Relaxed structures from a DFT study of a vacancy of Cu next to interstitial H in Cu2O (Pn-3m)

They can include metastable forms, forms that only their symmetry keeps from distorting, and reference structures, such as a clean host or a free molecule. Many lattices were held, and may come from another functional. Learned potentials proposed many of the starting structures, and made any amorphous part.

A supercell with the defect (79 Cu, 1 H and 40 O atoms), relaxed in r2SCAN:
120
Lattice="-8.494 4.247 8.494 8.494 -8.494 4.247 8.494 4.247 8.494" pbc="T T T"
Cu 2.101 0.019 2.109
O 3.166 -1.06 3.159
Cu 6.42 -6.387 4.201
Cu 4.237 -4.241 4.241
Cu 2.124 -2.129 4.242
Cu 4.239 0.002 4.218
Cu 0.01 -0.014 4.255
Cu -2.195 2.146 4.34
Cu 2.142 2.116 4.252
O 5.302 -3.177 5.314
O 1.081 1.048 5.324
O 5.309 1.06 5.281
O -3.293 1.151 5.449
Cu -4.463 2.331 6.304
Cu 8.451 -6.358 6.42
Cu 6.355 -4.249 6.388
Cu 0.006 -2.123 6.376
Cu 4.214 -2.149 6.403
Cu -2.181 0.047 6.432
Cu 2.092 -0.048 6.418
Cu 6.382 0.015 6.362
Cu -0.003 2.112 6.373
Cu 4.243 2.104 6.366
O -5.648 3.52 7.092
O -1.07 -1.058 7.42
O 7.483 -1.007 7.437
O -1.077 3.183 7.426
O 3.187 3.173 7.439
O 7.38 -5.317 7.493
O 3.107 -1.15 7.502
O 7.434 3.163 7.454
Cu 4.31 -4.243 8.446
Cu 8.482 -4.242 8.512
Cu 6.418 -2.082 8.483
Cu 10.618 -2.098 8.494
Cu 4.208 -0.051 8.51
Cu 0.006 -0.022 8.495
Cu 8.573 0.078 8.468
Cu -2.125 2.112 8.497
Cu 2.131 2.097 8.502
Cu 6.357 2.103 8.507
Cu -0.014 4.246 8.498
Cu 4.256 4.244 8.495
Cu 8.44 4.257 8.551
Cu 2.254 -2.316 8.669
O 5.337 -3.15 9.521
O 9.678 1.182 9.463
O 9.564 -3.172 9.558
O -3.172 1.045 9.574
O 1.077 1.022 9.57
O 5.289 1.029 9.556
O 1.361 -3.487 9.85
H 1.959 -4.085 10.448
Cu -2.21 4.202 10.527
Cu 6.359 -4.237 10.608
Cu 10.625 -4.25 10.616
Cu 4.321 -2.066 10.616
Cu 8.499 -2.12 10.64
Cu 12.741 -2.121 10.625
Cu -2.074 -0.046 10.583
Cu 2.147 -0.025 10.641
Cu 6.37 -0.014 10.632
Cu 10.669 0.067 10.556
Cu -4.247 2.116 10.616
Cu -0.017 2.1 10.595
Cu 4.264 2.126 10.633
Cu 8.559 2.16 10.569
Cu 2.138 4.245 10.63
Cu 6.388 4.238 10.618
Cu 0.19 -2.307 10.742
O -0.975 -1.136 11.592
O -1.116 3.18 11.61
O 3.226 -1.061 11.714
O 7.424 -1.076 11.718
O 11.654 -1.044 11.662
O 3.22 3.202 11.71
O 7.455 3.16 11.672
Cu 4.026 -4.162 12.516
Cu 6.318 -2.176 12.719
Cu 10.6 -2.12 12.733
Cu 0.021 -0.037 12.702
Cu -2.144 2.122 12.717
Cu 2.133 2.122 12.746
Cu -0.047 4.223 12.683
Cu 2.117 6.3 12.685
Cu 2.121 -2.058 12.808
Cu 4.285 0.001 12.785
Cu 8.498 -0.01 12.77
Cu 6.398 2.108 12.753
Cu 4.224 4.297 12.817
O 5.189 -3.282 13.684
O 9.55 -3.191 13.813
O 13.839 -3.181 13.783
O 1.021 -3.139 13.822
O 1.049 1.047 13.792
O 9.574 1.054 13.826
O 1.012 5.279 13.755
O 5.351 1.06 13.851
Cu 4.214 -2.176 14.807
Cu 12.766 -2.132 14.85
Cu 2.108 4.265 14.84
Cu 8.52 -2.101 14.899
Cu 2.13 -0.008 14.861
Cu 6.432 0.025 14.931
Cu 10.632 -0.015 14.889
Cu 0.007 2.132 14.861
Cu 4.26 2.138 14.876
Cu -0.063 6.301 14.857
O 3.214 -1.078 15.914
O 11.704 -1.089 15.935
O 3.178 3.214 15.913
O 7.52 -1.005 16.007
Cu 2.045 6.589 16.773
Cu 6.401 -2.095 17.001
Cu 4.278 -0.014 16.983
Cu 6.383 2.122 16.996
Cu 4.252 4.251 16.99
Cu 8.679 -0.139 17.172
O 5.325 1.058 18.064
Cu 6.393 -0.009 19.119
